Relaxed structures from a DFT study of these cases, among others:
- the reaction Ru(tmm)(CO)3 → Ru(tmm)(CO)3* (between the inhibitors; Ru(tmm)(CO)3 = tricarbonyl(trimethylenemethane)ruthenium) at a full inhibitor layer of acetylacetone (enol) (bound by Hacac → C5H7O2* + ½ H2; 2.5 per nm²), less one molecule per cell, on bare Ru(0001)
- the reaction Ru(tmm)(CO)3 → C7H5O3Ru* + H* (by C-H scission; Ru(tmm)(CO)3 = tricarbonyl(trimethylenemethane)ruthenium) at a full inhibitor layer of acetylacetone (enol) (bound by Hacac → C5H7O2* + ½ H2; 2.5 per nm²), less one molecule per cell, on bare Ru(0001)
- the reaction Ru(tmm)(CO)3 → Ru(tmm)(CO)2* + CO* (Ru(tmm)(CO)3 = tricarbonyl(trimethylenemethane)ruthenium) at a full inhibitor layer of acetylacetone (enol) (bound by Hacac → C5H7O2* + ½ H2; 2.5 per nm²), less one molecule per cell, on bare Ru(0001)
- the reaction [C5H7O2]* + Ru(tmm)(CO)3 → [C5H7O2]Ru(tmm)(CO)2* + CO (Ru(tmm)(CO)3 = tricarbonyl(trimethylenemethane)ruthenium) at a full inhibitor layer of acetylacetone (enol) (bound by Hacac → C5H7O2* + ½ H2; 2.5 per nm²), less one molecule per cell, on bare Ru(0001)
- the reaction [C5H7O2]* + Ru(tmm)(CO)3 → [C5H7O2]Ru(tmm)(CO)2* + CO (Ru(tmm)(CO)3 = tricarbonyl(trimethylenemethane)ruthenium) at a full inhibitor layer of acetylacetone (enol) (bound by Hacac → C5H7O2* + ½ H2; 2.5 per nm²) on bare Ru(0001)
- tricarbonyl(trimethylenemethane)ruthenium adsorbed on a full inhibitor layer of acetylacetone (enol) (bound by Hacac → C5H7O2* + ½ H2; 2.5 per nm²), less one molecule per cell, on bare Ru(0001)
- the reaction Ru(tmm)(CO)3 → Ru(tmm)(CO)2* + CO* (Ru(tmm)(CO)3 = tricarbonyl(trimethylenemethane)ruthenium) at a full inhibitor layer of acetylacetone (enol) (bound by Hacac → C5H7O2* + ½ H2; 2.5 per nm²) on bare Ru(0001)
- tricarbonyl(trimethylenemethane)ruthenium adsorbed on a full inhibitor layer of acetylacetone (enol) (bound by Hacac → C5H7O2* + ½ H2; 2.5 per nm²) on bare Ru(0001)

They can include metastable forms and reference structures, such as a clean host or a free molecule. Learned potentials proposed many of the starting structures, and made any amorphous part.

A slab (C27H34O11Ru101), relaxed in r2SCAN+rVV10 with the first 50 atoms held:
173
Lattice="13.485 0 0 -6.7425 11.6784 0 0 0 27.5" pbc="T T F"
Ru 0 1.557 6
Ru 2.697 1.557 6
Ru 5.394 1.557 6
Ru 8.091 1.557 6
Ru 10.788 1.557 6
Ru -1.349 3.893 6
Ru 1.348 3.893 6
Ru 4.045 3.893 6
Ru 6.742 3.893 6
Ru 9.439 3.893 6
Ru -2.697 6.229 6
Ru 0 6.229 6
Ru 2.697 6.229 6
Ru 5.394 6.229 6
Ru 8.091 6.229 6
Ru -4.046 8.564 6
Ru -1.349 8.564 6
Ru 1.348 8.564 6
Ru 4.045 8.564 6
Ru 6.742 8.564 6
Ru -5.394 10.9 6
Ru -2.697 10.9 6
Ru 0 10.9 6
Ru 2.697 10.9 6
Ru 5.394 10.9 6
Ru 1.348 0.779 8.126
Ru 4.045 0.779 8.126
Ru 6.742 0.779 8.126
Ru 9.439 0.779 8.126
Ru 12.136 0.779 8.126
Ru 0 3.114 8.126
Ru 2.697 3.114 8.126
Ru 5.394 3.114 8.126
Ru 8.091 3.114 8.126
Ru 10.788 3.114 8.126
Ru -1.349 5.45 8.126
Ru 1.348 5.45 8.126
Ru 4.045 5.45 8.126
Ru 6.742 5.45 8.126
Ru 9.439 5.45 8.126
Ru -2.697 7.786 8.126
Ru 0 7.786 8.126
Ru 2.697 7.786 8.126
Ru 5.394 7.786 8.126
Ru 8.091 7.786 8.126
Ru -4.046 10.121 8.126
Ru -1.349 10.121 8.126
Ru 1.348 10.121 8.126
Ru 4.045 10.121 8.126
Ru 6.742 10.121 8.126
Ru -0.001 1.553 10.25
Ru 2.681 1.556 10.238
Ru 5.399 1.561 10.238
Ru 1.358 3.895 10.245
Ru 2.709 6.22 10.246
Ru 5.397 6.227 10.239
Ru -1.348 8.566 10.249
Ru 1.352 8.573 10.247
Ru -2.7 10.889 10.242
Ru 0.013 10.911 10.238
Ru 2.715 10.904 10.228
Ru 8.102 1.552 10.26
Ru 10.785 1.55 10.255
Ru -1.343 3.892 10.253
Ru 4.032 3.898 10.25
Ru 6.75 3.897 10.256
Ru 9.442 3.898 10.257
Ru -2.707 6.227 10.251
Ru 0.011 6.217 10.259
Ru 8.094 6.241 10.262
Ru -4.051 8.554 10.256
Ru 4.043 8.558 10.271
Ru 6.744 8.564 10.28
Ru -5.402 10.901 10.261
Ru 5.382 10.901 10.253
Ru 5.412 3.123 12.248
Ru 1.308 0.781 12.326
Ru 4.037 0.79 12.272
Ru 6.7 0.784 12.284
Ru 12.137 0.771 12.283
Ru 2.729 3.042 12.334
Ru -0.011 3.104 12.273
Ru 8.089 3.117 12.317
Ru 10.845 3.103 12.28
Ru -1.327 5.431 12.272
Ru 6.75 5.431 12.279
Ru -2.649 7.778 12.296
Ru -0.006 7.781 12.253
Ru 2.671 7.81 12.302
Ru 5.375 7.777 12.323
Ru -4.022 10.12 12.29
Ru -1.345 10.131 12.258
Ru 1.304 10.106 12.315
Ru 4.062 10.133 12.289
Ru 6.684 10.138 12.309
Ru 4.098 5.39 12.446
Ru 9.481 5.426 12.352
Ru 1.312 5.454 12.361
Ru 8.074 7.814 12.414
Ru 9.485 0.811 12.469
H 3.995 0.85 14.137
C 3.56 1.928 14.175
O 6.727 0.671 14.395
C 4.825 5.879 14.439
C 2.324 6.271 14.448
O 2.549 7.588 14.406
O -2.753 7.736 14.413
C 8.227 9.037 14.441
C 0.748 10.088 14.441
H 6.669 10.598 14.392
C 1.002 11.492 14.442
O 1.419 0.952 14.451
C 9.349 1.753 14.462
O 8.248 2.653 14.501
C 3.484 5.404 14.523
C 9.788 5.552 14.52
C 1.006 5.749 14.54
C -3.846 6.971 14.464
O 5.047 7.284 14.518
H -3.346 9.111 14.541
O -4.096 9.813 14.458
C 9.082 0.355 14.567
H 7.449 2.03 14.568
H 10.997 3.177 14.618
H 6.89 5.163 14.566
C 8.354 7.628 14.57
H 4.107 7.66 14.579
H 4.305 2.507 14.725
H -0.282 9.819 14.694
H -2.702 5.25 14.842
H 0.225 6.461 14.799
C 2.307 1.8 14.881
H 3.318 4.416 14.922
H 1.493 9.431 14.879
H 0.893 4.761 14.977
H 8.989 4.982 14.985
H 7.529 7.092 15.015
C 7.054 9.757 15.014
H 3.104 11.393 14.987
C 10.546 2.325 15.149
C 5.93 5.117 15.107
H 5.675 4.06 15.188
H 6.239 9.069 15.208
H 11.317 1.567 15.252
H 0.268 1.126 15.53
H 7.367 10.25 15.942
C 2.038 2.519 16.087
H 10.258 2.688 16.145
H 6.103 5.518 16.115
O 4.013 9.666 16.295
O -0.086 1.537 16.378
H 2.792 3.178 16.491
C 0.865 2.376 16.774
O -0.274 7.855 16.874
C 3.392 9.027 17.015
C 0.759 7.901 17.359
O 3.602 5.283 17.695
H -0.344 3.765 17.817
C 3.137 6.316 17.879
C 0.528 3.133 18.006
H 1.358 3.76 18.324
Ru 2.418 8.026 18.317
H 0.257 2.444 18.809
H 2.418 10.655 19.426
C 1.816 9.769 19.59
H 0.746 9.924 19.641
H 4.426 9.302 19.892
C 3.781 8.445 20.043
C 1.587 7.482 20.327
C 2.39 8.666 20.294
H 0.511 7.584 20.398
H 4.252 7.562 20.456
H 2.009 6.579 20.75

A slab (C27H34O11Ru101), relaxed in r2SCAN+rVV10 with the first 50 atoms held:
173
Lattice="13.485 0 0 -6.7425 11.6784 0 0 0 27.5" pbc="T T F"
Ru 0 1.557 6
Ru 2.697 1.557 6
Ru 5.394 1.557 6
Ru 8.091 1.557 6
Ru 10.788 1.557 6
Ru -1.349 3.893 6
Ru 1.348 3.893 6
Ru 4.045 3.893 6
Ru 6.742 3.893 6
Ru 9.439 3.893 6
Ru -2.697 6.229 6
Ru 0 6.229 6
Ru 2.697 6.229 6
Ru 5.394 6.229 6
Ru 8.091 6.229 6
Ru -4.046 8.564 6
Ru -1.349 8.564 6
Ru 1.348 8.564 6
Ru 4.045 8.564 6
Ru 6.742 8.564 6
Ru -5.394 10.9 6
Ru -2.697 10.9 6
Ru 0 10.9 6
Ru 2.697 10.9 6
Ru 5.394 10.9 6
Ru 1.348 0.779 8.126
Ru 4.045 0.779 8.126
Ru 6.742 0.779 8.126
Ru 9.439 0.779 8.126
Ru 12.136 0.779 8.126
Ru 0 3.114 8.126
Ru 2.697 3.114 8.126
Ru 5.394 3.114 8.126
Ru 8.091 3.114 8.126
Ru 10.788 3.114 8.126
Ru -1.349 5.45 8.126
Ru 1.348 5.45 8.126
Ru 4.045 5.45 8.126
Ru 6.742 5.45 8.126
Ru 9.439 5.45 8.126
Ru -2.697 7.786 8.126
Ru 0 7.786 8.126
Ru 2.697 7.786 8.126
Ru 5.394 7.786 8.126
Ru 8.091 7.786 8.126
Ru -4.046 10.121 8.126
Ru -1.349 10.121 8.126
Ru 1.348 10.121 8.126
Ru 4.045 10.121 8.126
Ru 6.742 10.121 8.126
Ru -0.001 1.553 10.249
Ru 2.682 1.555 10.238
Ru 5.399 1.561 10.238
Ru 1.358 3.895 10.246
Ru 2.709 6.22 10.246
Ru 5.397 6.227 10.238
Ru -1.348 8.566 10.249
Ru 1.352 8.573 10.247
Ru -2.699 10.889 10.241
Ru 0.013 10.911 10.238
Ru 2.715 10.904 10.228
Ru 8.102 1.552 10.26
Ru 10.785 1.55 10.254
Ru -1.343 3.892 10.253
Ru 4.033 3.898 10.25
Ru 6.75 3.897 10.256
Ru 9.441 3.898 10.257
Ru -2.706 6.227 10.251
Ru 0.011 6.217 10.259
Ru 8.094 6.24 10.262
Ru -4.051 8.554 10.256
Ru 4.043 8.558 10.27
Ru 6.744 8.564 10.28
Ru -5.402 10.901 10.261
Ru 5.382 10.901 10.253
Ru 5.412 3.123 12.248
Ru 1.309 0.782 12.324
Ru 4.037 0.79 12.273
Ru 6.7 0.784 12.284
Ru 12.138 0.771 12.282
Ru 2.729 3.043 12.333
Ru -0.011 3.103 12.273
Ru 8.088 3.117 12.317
Ru 10.845 3.103 12.28
Ru -1.327 5.431 12.272
Ru 6.75 5.431 12.278
Ru -2.649 7.778 12.296
Ru -0.006 7.781 12.253
Ru 2.671 7.811 12.302
Ru 5.374 7.776 12.323
Ru -4.022 10.12 12.289
Ru -1.346 10.131 12.258
Ru 1.303 10.106 12.316
Ru 4.062 10.133 12.289
Ru 6.683 10.138 12.309
Ru 4.098 5.39 12.447
Ru 9.481 5.427 12.353
Ru 1.312 5.454 12.361
Ru 8.074 7.814 12.413
Ru 9.485 0.811 12.466
H 3.994 0.84 14.135
C 3.564 1.922 14.175
O 6.729 0.67 14.394
O 1.42 0.95 14.448
C 4.824 5.879 14.438
C 2.324 6.271 14.448
O 2.55 7.588 14.406
O -2.752 7.733 14.413
C 8.228 9.036 14.443
C 0.752 10.086 14.443
H 6.656 10.585 14.39
C 1.005 11.49 14.441
C 9.351 1.751 14.459
O 8.251 2.651 14.501
C 3.483 5.405 14.523
C 9.788 5.55 14.52
C 1.005 5.751 14.54
C -3.845 6.969 14.464
O 5.046 7.285 14.518
H -3.346 9.112 14.541
O -4.097 9.812 14.459
C 9.085 0.353 14.565
H 7.451 2.027 14.568
H 11 3.176 14.609
H 6.888 5.159 14.567
C 8.355 7.627 14.569
H 4.103 7.66 14.578
H 4.31 2.496 14.727
H -0.277 9.817 14.698
H -2.703 5.248 14.843
H 0.225 6.463 14.797
C 2.31 1.796 14.88
H 3.316 4.416 14.922
H 1.499 9.431 14.879
H 0.892 4.763 14.977
H 8.988 4.981 14.986
H 7.529 7.09 15.012
C 7.054 9.754 15.018
H 3.107 11.391 14.984
C 10.551 2.324 15.142
C 5.929 5.118 15.11
H 11.322 1.565 15.241
H 5.671 4.063 15.194
H 6.245 9.062 15.223
H 0.269 1.127 15.52
H 7.37 10.259 15.938
C 2.042 2.512 16.087
H 10.267 2.686 16.139
H 6.103 5.523 16.115
O 4.02 9.68 16.32
O -0.086 1.536 16.37
H 2.798 3.166 16.496
C 0.867 2.369 16.772
O -0.266 7.875 16.862
C 3.399 9.036 17.035
C 0.765 7.912 17.355
O 3.597 5.284 17.686
H -0.342 3.751 17.825
C 3.136 6.318 17.873
C 0.531 3.118 18.009
H 1.362 3.741 18.332
Ru 2.418 8.025 18.324
H 0.26 2.423 18.808
H 2.401 10.639 19.47
C 1.802 9.749 19.617
H 0.73 9.899 19.661
H 4.411 9.284 19.932
C 3.767 8.424 20.066
C 1.573 7.452 20.32
C 2.374 8.637 20.31
H 0.496 7.551 20.385
H 4.237 7.535 20.469
H 1.994 6.543 20.731

A slab (C27H34O11Ru101), relaxed in r2SCAN+rVV10 with the first 50 atoms held:
173
Lattice="13.485 0 0 -6.7425 11.6784 0 0 0 27.5" pbc="T T F"
Ru 0 1.557 6
Ru 2.697 1.557 6
Ru 5.394 1.557 6
Ru 8.091 1.557 6
Ru 10.788 1.557 6
Ru -1.349 3.893 6
Ru 1.348 3.893 6
Ru 4.045 3.893 6
Ru 6.742 3.893 6
Ru 9.439 3.893 6
Ru -2.697 6.229 6
Ru 0 6.229 6
Ru 2.697 6.229 6
Ru 5.394 6.229 6
Ru 8.091 6.229 6
Ru -4.046 8.564 6
Ru -1.349 8.564 6
Ru 1.348 8.564 6
Ru 4.045 8.564 6
Ru 6.742 8.564 6
Ru -5.394 10.9 6
Ru -2.697 10.9 6
Ru 0 10.9 6
Ru 2.697 10.9 6
Ru 5.394 10.9 6
Ru 1.348 0.779 8.126
Ru 4.045 0.779 8.126
Ru 6.742 0.779 8.126
Ru 9.439 0.779 8.126
Ru 12.136 0.779 8.126
Ru 0 3.114 8.126
Ru 2.697 3.114 8.126
Ru 5.394 3.114 8.126
Ru 8.091 3.114 8.126
Ru 10.788 3.114 8.126
Ru -1.349 5.45 8.126
Ru 1.348 5.45 8.126
Ru 4.045 5.45 8.126
Ru 6.742 5.45 8.126
Ru 9.439 5.45 8.126
Ru -2.697 7.786 8.126
Ru 0 7.786 8.126
Ru 2.697 7.786 8.126
Ru 5.394 7.786 8.126
Ru 8.091 7.786 8.126
Ru -4.046 10.121 8.126
Ru -1.349 10.121 8.126
Ru 1.348 10.121 8.126
Ru 4.045 10.121 8.126
Ru 6.742 10.121 8.126
Ru 2.689 1.539 10.241
Ru 10.79 1.547 10.238
Ru -0.007 1.551 10.229
Ru 5.396 1.552 10.246
Ru -1.342 3.902 10.234
Ru 1.336 3.904 10.244
Ru 4.046 3.9 10.24
Ru 9.436 3.904 10.248
Ru -2.709 6.237 10.239
Ru 0.005 6.224 10.242
Ru 2.695 6.217 10.208
Ru 8.092 6.244 10.241
Ru -4.048 8.565 10.243
Ru -1.338 8.574 10.236
Ru -2.697 10.905 10.229
Ru 0.014 10.91 10.238
Ru 8.101 1.554 10.263
Ru 6.76 3.901 10.254
Ru 5.4 6.238 10.266
Ru 1.356 8.542 10.258
Ru 4.062 8.561 10.256
Ru 6.744 8.562 10.279
Ru -5.405 10.898 10.254
Ru 2.707 10.902 10.261
Ru 5.377 10.907 10.27
Ru 5.429 3.112 12.247
Ru 6.724 0.736 12.326
Ru 1.319 0.799 12.322
Ru 4.012 0.834 12.317
Ru 12.122 0.793 12.282
Ru -0.039 3.119 12.317
Ru 2.72 3.073 12.269
Ru 8.106 3.131 12.308
Ru 10.826 3.103 12.261
Ru 4.055 5.405 12.292
Ru 6.717 5.43 12.316
Ru -1.362 5.452 12.279
Ru 9.491 5.455 12.325
Ru -2.627 7.809 12.262
Ru 0.001 7.758 12.31
Ru -1.334 10.149 12.278
Ru 1.309 10.095 12.306
Ru 4.06 10.133 12.336
Ru 6.711 10.15 12.311
Ru -4.015 10.154 12.275
Ru 5.406 7.738 12.351
Ru 2.696 7.782 12.376
Ru 8.102 7.809 12.39
Ru 9.437 0.833 12.478
Ru 1.284 5.448 12.579
C 0.619 4.067 13.949
C 2.605 5.97 13.963
H 3.232 2.97 14.123
C 2.905 8.792 14.113
C -0.039 11.037 14.122
C 3.611 1.882 14.184
H 0.688 10.195 14.249
H 6.749 10.676 14.282
O 1.441 0.959 14.446
C 6.347 5.197 14.398
C -3.756 7.055 14.423
O -2.692 7.854 14.351
C -5.194 9.097 14.404
O -4.048 9.889 14.429
C 9.395 1.904 14.475
O 8.467 2.971 14.454
O 3.555 5.343 14.458
C 9.93 5.64 14.464
O 5.339 7.395 14.497
C 8.44 7.69 14.541
H -3.288 9.186 14.499
O 3.673 9.656 14.533
C 7.309 0.569 14.632
C 8.796 0.624 14.55
H 5.717 4.326 14.645
Ru 1.496 7.512 14.634
H -1.012 10.753 14.556
H 4.542 2.003 14.747
H 11.229 3.069 14.703
H -2.537 5.367 14.745
H 7.604 2.553 14.884
H 7.296 4.968 14.894
C 7.098 9.816 14.917
C 2.561 1.255 14.99
H 9.177 5.035 14.954
H 7.663 7.141 15.038
H 2.61 11.484 14.996
O 0.637 3.881 15.126
C 5.742 6.358 15.107
H 6.272 9.14 15.069
H 11.33 1.383 15.215
O 6.672 1.506 15.232
C 10.671 2.253 15.182
H 0.455 0.929 15.787
H -0.574 6.014 15.844
H -1.116 7.777 15.781
C -0.317 7.065 15.914
H 4.661 8.406 15.904
H 7.354 10.318 15.854
H 10.442 2.572 16.207
H 0.504 9.551 16.324
C 2.718 1.099 16.398
C 1.266 8.788 16.444
H 1.706 5.442 16.502
C 5.732 6.328 16.542
C 1.924 6.5 16.571
C 0.854 7.433 16.626
O 0.396 0.852 16.777
H 3.698 1.248 16.826
H 2.218 9.112 16.846
O 4.719 8.45 16.885
H 6.136 5.447 17.019
H 2.892 6.78 16.96
C 1.643 0.931 17.227
C 5.275 7.333 17.342
C 1.738 0.868 18.707
C 5.322 7.287 18.826
H 2.772 0.907 19.04
H 1.181 1.699 19.147
H -5.469 11.625 19.066
H 5.813 6.384 19.18
H 4.306 7.33 19.227
H 5.85 8.165 19.205

A slab (C27H34O11Ru101), relaxed in r2SCAN+rVV10 with the first 50 atoms held:
173
Lattice="13.485 0 0 -6.7425 11.6784 0 0 0 27.5" pbc="T T F"
Ru 0 1.557 6
Ru 2.697 1.557 6
Ru 5.394 1.557 6
Ru 8.091 1.557 6
Ru 10.788 1.557 6
Ru -1.349 3.893 6
Ru 1.348 3.893 6
Ru 4.045 3.893 6
Ru 6.742 3.893 6
Ru 9.439 3.893 6
Ru -2.697 6.229 6
Ru 0 6.229 6
Ru 2.697 6.229 6
Ru 5.394 6.229 6
Ru 8.091 6.229 6
Ru -4.046 8.564 6
Ru -1.349 8.564 6
Ru 1.348 8.564 6
Ru 4.045 8.564 6
Ru 6.742 8.564 6
Ru -5.394 10.9 6
Ru -2.697 10.9 6
Ru 0 10.9 6
Ru 2.697 10.9 6
Ru 5.394 10.9 6
Ru 1.348 0.779 8.126
Ru 4.045 0.779 8.126
Ru 6.742 0.779 8.126
Ru 9.439 0.779 8.126
Ru 12.136 0.779 8.126
Ru 0 3.114 8.126
Ru 2.697 3.114 8.126
Ru 5.394 3.114 8.126
Ru 8.091 3.114 8.126
Ru 10.788 3.114 8.126
Ru -1.349 5.45 8.126
Ru 1.348 5.45 8.126
Ru 4.045 5.45 8.126
Ru 6.742 5.45 8.126
Ru 9.439 5.45 8.126
Ru -2.697 7.786 8.126
Ru 0 7.786 8.126
Ru 2.697 7.786 8.126
Ru 5.394 7.786 8.126
Ru 8.091 7.786 8.126
Ru -4.046 10.121 8.126
Ru -1.349 10.121 8.126
Ru 1.348 10.121 8.126
Ru 4.045 10.121 8.126
Ru 6.742 10.121 8.126
Ru 5.412 1.536 10.243
Ru 2.674 1.561 10.247
Ru 10.805 1.552 10.245
Ru -1.352 3.905 10.242
Ru 1.349 3.909 10.245
Ru 4.018 3.879 10.235
Ru 6.759 3.901 10.239
Ru 0.001 6.205 10.222
Ru 2.692 6.21 10.24
Ru 5.413 6.239 10.243
Ru 8.101 6.241 10.24
Ru -1.353 8.573 10.222
Ru 1.341 8.559 10.225
Ru 4.067 8.565 10.245
Ru -2.697 10.895 10.241
Ru 0.004 10.902 10.25
Ru 8.103 1.543 10.255
Ru 0.003 1.552 10.258
Ru 9.435 3.894 10.265
Ru -2.702 6.234 10.251
Ru -4.05 8.564 10.251
Ru 6.743 8.56 10.278
Ru -5.4 10.9 10.265
Ru 2.703 10.897 10.259
Ru 5.383 10.901 10.28
Ru 5.406 3.1 12.21
Ru 1.34 0.775 12.347
Ru 4.031 0.795 12.274
Ru 12.153 0.768 12.3
Ru 2.73 3.05 12.333
Ru 8.063 3.117 12.296
Ru 10.784 3.123 12.29
Ru 4.083 5.415 12.25
Ru 6.691 5.43 12.304
Ru 9.474 5.437 12.329
Ru -1.325 5.453 12.281
Ru 5.372 7.736 12.349
Ru -2.637 7.783 12.282
Ru -0.01 7.754 12.264
Ru 2.666 7.801 12.292
Ru -4.007 10.123 12.295
Ru -1.313 10.111 12.266
Ru 1.3 10.074 12.288
Ru 4.048 10.092 12.324
Ru 6.719 10.124 12.299
Ru 9.466 0.734 12.406
Ru 6.717 0.764 12.354
Ru 0 3.138 12.385
Ru 8.077 7.799 12.394
Ru 1.414 5.513 12.56
H 4.412 4.844 14.034
H 4.018 1.002 14.105
C 5.539 5.066 14.132
C 2.801 8.715 14.117
C 3.481 2.04 14.153
C -0.143 3.428 14.217
H 6.901 10.719 14.322
H 12.506 0.928 14.42
C 10.367 1.347 14.411
O 10.456 2.745 14.443
O 7.98 2.864 14.412
C -3.852 6.963 14.441
O -2.753 7.715 14.388
C 8.261 9.043 14.425
C 9.09 0.749 14.543
O 1.46 0.889 14.543
C 7.878 1.531 14.458
H 9.482 3.044 14.53
C 9.732 5.542 14.498
C 2.023 5.564 14.471
O 5.217 7.373 14.521
Ru 1.302 7.516 14.495
C 8.364 7.637 14.549
H -3.319 9.1 14.538
O -4.061 9.809 14.466
C 6.605 0.915 14.551
O 3.579 9.548 14.566
H 4.192 2.669 14.692
H 5.902 4.17 14.65
H -2.787 5.164 14.83
H 5.823 1.565 14.917
H 8.874 5.04 14.942
H 6.193 9.172 14.899
C 7.077 9.793 14.911
H 2.29 11.426 14.949
C 11.582 0.726 15.005
C 2.357 1.686 15.006
C 5.526 6.23 15.007
H 7.55 7.095 15.001
H -0.163 11.588 14.957
H 4.714 11.337 15.149
O 2.509 4.889 15.316
O -0.29 3.54 15.363
H -0.763 9.239 15.401
H -1.216 6.871 15.617
C 0.251 9.057 15.738
H 7.259 10.159 15.929
H 0.605 0.631 15.957
H 11.779 1.217 15.963
C -0.207 6.717 15.972
H 4.889 8.254 15.997
H 0.861 9.927 15.956
H 0.066 5.728 16.317
C 2.325 2.13 16.358
C 5.785 6.088 16.403
C 0.541 7.838 16.428
H 3.065 2.848 16.674
C 1.914 7.611 16.693
H 6.117 5.124 16.764
O 0.467 0.807 16.927
H 2.558 8.456 16.899
H 2.239 6.641 17.048
O 5.05 8.265 16.974
C 1.396 1.698 17.256
C 5.535 7.078 17.313
C 1.315 2.16 18.662
H 0.348 2.644 18.823
C 5.736 6.924 18.775
H 2.111 2.866 18.889
H 6.15 5.948 19.018
H 6.407 7.705 19.14
H 1.369 1.311 19.346
H 4.782 7.055 19.292

A slab (C20H28O8Ru100), relaxed in r2SCAN+rVV10 with the first 50 atoms held:
156
Lattice="13.485 0 0 -6.7425 11.6784 0 0 0 27.5" pbc="T T F"
Ru 0 1.557 6
Ru 2.697 1.557 6
Ru 5.394 1.557 6
Ru 8.091 1.557 6
Ru 10.788 1.557 6
Ru -1.349 3.893 6
Ru 1.348 3.893 6
Ru 4.045 3.893 6
Ru 6.742 3.893 6
Ru 9.439 3.893 6
Ru -2.697 6.229 6
Ru 0 6.229 6
Ru 2.697 6.229 6
Ru 5.394 6.229 6
Ru 8.091 6.229 6
Ru -4.046 8.564 6
Ru -1.349 8.564 6
Ru 1.348 8.564 6
Ru 4.045 8.564 6
Ru 6.742 8.564 6
Ru -5.394 10.9 6
Ru -2.697 10.9 6
Ru 0 10.9 6
Ru 2.697 10.9 6
Ru 5.394 10.9 6
Ru 1.348 0.779 8.126
Ru 4.045 0.779 8.126
Ru 6.742 0.779 8.126
Ru 9.439 0.779 8.126
Ru 12.136 0.779 8.126
Ru 0 3.114 8.126
Ru 2.697 3.114 8.126
Ru 5.394 3.114 8.126
Ru 8.091 3.114 8.126
Ru 10.788 3.114 8.126
Ru -1.349 5.45 8.126
Ru 1.348 5.45 8.126
Ru 4.045 5.45 8.126
Ru 6.742 5.45 8.126
Ru 9.439 5.45 8.126
Ru -2.697 7.786 8.126
Ru 0 7.786 8.126
Ru 2.697 7.786 8.126
Ru 5.394 7.786 8.126
Ru 8.091 7.786 8.126
Ru -4.046 10.121 8.126
Ru -1.349 10.121 8.126
Ru 1.348 10.121 8.126
Ru 4.045 10.121 8.126
Ru 6.742 10.121 8.126
Ru 0.006 1.548 10.246
Ru 10.79 1.549 10.235
Ru 2.695 1.562 10.248
Ru 4.024 3.886 10.238
Ru 6.748 3.905 10.244
Ru 0.009 6.228 10.239
Ru 2.684 6.225 10.244
Ru 5.407 6.237 10.239
Ru 8.092 6.239 10.248
Ru -2.698 10.896 10.248
Ru 0.005 10.905 10.24
Ru 2.703 10.91 10.245
Ru 5.388 10.896 10.248
Ru 5.404 1.542 10.251
Ru 8.105 1.544 10.253
Ru -1.344 3.89 10.267
Ru 1.347 3.903 10.254
Ru 9.433 3.893 10.269
Ru -2.7 6.225 10.259
Ru -4.04 8.568 10.258
Ru -1.348 8.567 10.261
Ru 1.354 8.557 10.259
Ru 4.045 8.566 10.254
Ru 6.742 8.564 10.264
Ru -5.393 10.889 10.256
Ru 5.378 3.091 12.235
Ru 1.356 0.744 12.263
Ru 12.168 0.735 12.281
Ru 4.041 0.77 12.273
Ru 0.007 3.06 12.29
Ru 8.049 3.127 12.297
Ru 10.777 3.1 12.3
Ru -1.329 5.435 12.297
Ru 4.059 5.446 12.253
Ru 6.67 5.449 12.326
Ru 9.432 5.441 12.333
Ru -2.653 7.773 12.296
Ru 0.023 7.828 12.288
Ru 2.687 7.826 12.279
Ru 5.346 7.789 12.349
Ru 8.077 7.797 12.346
Ru -1.307 10.13 12.271
Ru 1.366 10.088 12.275
Ru 4.042 10.098 12.28
Ru 6.709 10.139 12.289
Ru 6.701 0.773 12.36
Ru 2.706 3.054 12.358
Ru -4.004 10.151 12.357
Ru 9.491 0.717 12.459
Ru 1.371 5.509 12.479
H 4.295 5.03 14.035
C 5.442 5.204 14.158
C 10.269 1.315 14.437
O 7.916 2.918 14.402
O 0.215 3.034 14.398
C 0.414 5.872 14.447
C -3.953 7.045 14.432
O -2.777 7.683 14.41
C 6.46 1.017 14.55
C 7.757 1.594 14.463
C 2.589 2.73 14.541
O 10.439 2.724 14.47
H 9.493 3.074 14.55
C 1.436 3.566 14.465
H -0.703 4.302 14.548
O -0.879 5.297 14.46
C 9.485 5.619 14.508
O 5.161 7.531 14.51
C 8.337 7.855 14.5
C -5.078 9.281 14.477
O -3.837 9.871 14.533
C 8.954 0.775 14.561
H 12.389 0.866 14.575
C 1.54 5.01 14.584
H -0.262 7.935 14.603
H -3.178 9.046 14.56
H 5.751 4.299 14.693
H 6.354 9.908 14.718
H 2.398 1.7 14.832
H 5.661 1.694 14.84
H 8.549 5.218 14.891
H 10.381 5.171 14.922
H 6.388 0.025 14.984
H 3.468 3.163 15.012
C 5.483 6.382 15.007
H 7.47 7.417 14.967
H -5.913 11.175 15.003
H 2.104 11.463 14.991
C 11.437 0.644 15.089
H 2.43 5.414 15.054
C 0.399 7.215 15.113
C 7.35 10.116 15.126
H 4.548 11.244 15.124
H 1.403 7.637 15.157
H 5.018 8.416 15.851
H 11.557 1.037 16.106
H -0.01 7.105 16.125
H 7.317 9.88 16.198
C 5.792 6.288 16.396
H 6.123 5.337 16.791
O 5.127 8.507 16.843
C 5.594 7.335 17.257
C 5.835 7.269 18.72
H 6.233 6.301 19.013
H 6.537 8.053 19.012
H 4.904 7.458 19.258
